Relaxed structures: In0.75Al0.25As0.3125P0.125Sb0.5625/Hg0.3125Mg0.6875Se0.1875Te0.8125 on MgSe0.1875Te0.8125(110)

Each layer is strained to the substrate's lattice, and an alloy is one quasirandom cell.

Bulk Hg0.3125Mg0.6875Se0.1875Te0.8125, strained in its (110) plane (5 Hg, 11 Mg, 3 Se and 13 Te atoms), relaxed in r2SCAN+rVV10:
32
Lattice="8.9873 0 0 0 12.71 0 0 0 9.0758" pbc="T T T"
Mg 4.52 0.136 0.993
Mg 4.531 6.494 0.994
Te 6.7 4.751 1.098
Mg 8.956 6.368 1.129
Te 2.345 11.112 1.063
Te 6.635 11.054 1.087
Hg 8.967 12.619 1.129
Te 2.294 4.833 1.159
Te 4.52 1.566 3.386
Te 8.979 1.587 3.418
Mg 2.277 3.183 3.409
Mg 6.726 3.221 3.423
Te 4.604 7.91 3.407
Te 8.897 7.955 3.423
Hg 2.279 9.492 3.368
Mg 6.716 9.716 3.529
Te 2.306 4.816 5.652
Te 6.711 4.762 5.728
Mg 8.986 6.346 5.701
Te 2.264 11.037 5.735
Se 6.705 11.048 5.732
Hg 8.928 12.63 5.704
Hg 4.524 12.69 5.727
Mg 4.524 6.479 5.79
Mg 6.641 9.513 7.824
Se 4.516 1.575 7.943
Te 8.932 1.596 7.949
Mg 6.581 3.091 7.942
Hg 2.285 3.164 7.94
Se 4.539 7.959 7.92
Te 8.975 7.975 7.942
Mg 2.383 9.39 7.967

A superlattice of the two layers (8 Al, 10 As, 10 Hg, 24 In, 22 Mg, 4 P, 18 Sb, 6 Se and 26 Te atoms), relaxed in r2SCAN:
128
Lattice="8.9873 0 0 0 12.71 0 0 0 35.4547" pbc="T T T"
Sb 6.733 11.152 0.81
As 2.238 11.226 0.937
In 4.426 0.019 1.062
As 6.746 4.643 1.067
P 2.265 4.833 1.056
In 8.982 6.125 1.139
In 4.521 6.173 1.065
In 0.047 0.008 1.163
In 2.139 3.318 3.139
Al 6.866 3.298 3.138
Sb 4.469 8.032 3.142
In 6.764 9.629 3.129
In 2.215 9.73 3.106
Sb 4.579 1.827 3.222
As 8.896 1.799 3.154
Sb 0.016 7.937 3.322
In 8.924 0.332 5.406
Sb 2.103 4.951 5.446
In 4.542 6.345 5.375
Sb 2.2 11.341 5.419
In 4.561 0.179 5.536
Sb 6.887 4.747 5.453
Sb 6.804 11.152 5.499
Al 8.935 6.548 5.617
As 4.588 1.825 7.623
As 8.901 1.823 7.611
P 8.909 7.972 7.561
Sb 4.576 8.054 7.59
Al 6.939 9.417 7.563
In 2.087 9.547 7.604
In 2.242 3.227 7.656
Al 6.761 3.175 7.673
In 4.451 0.052 9.616
In 0 6.279 9.599
Sb 6.787 11.129 9.605
As 2.194 11.278 9.647
In 0.026 0.155 9.679
As 6.774 4.667 9.671
P 2.209 4.831 9.665
In 4.48 6.157 9.687
Al 6.871 3.266 11.735
As 8.903 1.802 11.784
In 2.128 3.348 11.774
In 2.228 9.694 11.778
Sb 4.569 1.8 11.859
Sb 0.026 7.898 11.939
Sb 4.453 7.949 11.858
In 6.745 9.55 11.908
In 8.921 0.294 13.996
Sb 6.869 4.749 14.026
Sb 2.111 4.951 14.114
Sb 2.212 11.34 14.063
In 4.556 0.201 14.206
In 4.544 6.366 14.16
Sb 6.782 11.17 14.207
Al 8.918 6.535 14.259
In 2.107 9.406 16.118
As 8.883 1.818 16.166
In 2.291 3.097 16.205
Al 6.721 3.106 16.165
P 8.871 7.995 16.166
Al 6.907 9.418 16.234
As 4.622 1.741 16.356
Sb 4.597 8.026 16.394
Hg 8.941 0.161 18.131
Mg 8.952 6.477 18.214
Mg 4.563 12.689 18.289
Te 6.792 4.649 18.355
Te 6.79 10.967 18.42
Te 2.227 11.123 18.403
Te 2.19 4.758 18.541
Mg 4.522 6.283 18.552
Te 4.528 1.457 20.673
Te 8.973 1.467 20.713
Mg 6.754 3.099 20.718
Te 8.919 7.826 20.669
Hg 2.267 9.43 20.679
Mg 2.252 3.046 20.769
Te 4.609 7.853 20.841
Mg 6.779 9.593 20.878
Te 2.312 4.722 22.974
Te 6.707 4.671 23.004
Mg 0.002 6.247 22.973
Se 6.706 10.967 23.039
Hg 8.934 12.547 23.016
Hg 4.523 12.628 23.049
Te 2.271 10.95 23.067
Mg 4.523 6.379 23.189
Mg 6.633 9.445 25.125
Mg 6.579 3.022 25.243
Te 8.958 7.879 25.212
Se 4.517 1.504 25.267
Te 8.923 1.52 25.259
Hg 2.272 3.092 25.286
Se 4.538 7.877 25.286
Mg 2.366 9.289 25.294
Mg 4.503 0.042 27.378
Mg 4.551 6.396 27.419
Te 6.713 4.66 27.49
Mg 8.956 6.288 27.489
Te 2.327 11.024 27.457
Te 6.627 10.977 27.453
Hg 8.954 12.553 27.527
Te 2.294 4.758 27.571
Te 4.522 1.494 29.755
Te 8.96 1.511 29.821
Mg 2.266 3.081 29.809
Mg 6.718 3.164 29.842
Te 4.613 7.832 29.805
Te 8.902 7.866 29.791
Hg 2.286 9.414 29.779
Mg 6.732 9.622 29.876
Te 2.287 4.718 32.03
Se 6.697 10.974 32.049
Mg 0.003 6.255 32.062
Hg 8.936 12.543 32.11
Hg 4.508 12.644 32.117
Te 6.698 4.692 32.161
Mg 4.485 6.376 32.164
Te 2.271 10.942 32.157
Mg 6.614 9.398 34.099
Se 4.466 1.571 34.309
Te 8.983 1.626 34.295
Se 4.492 7.844 34.306
Te 0.012 7.885 34.325
Mg 6.581 3.06 34.432
Hg 2.307 3.327 34.533
Mg 2.383 9.417 34.491
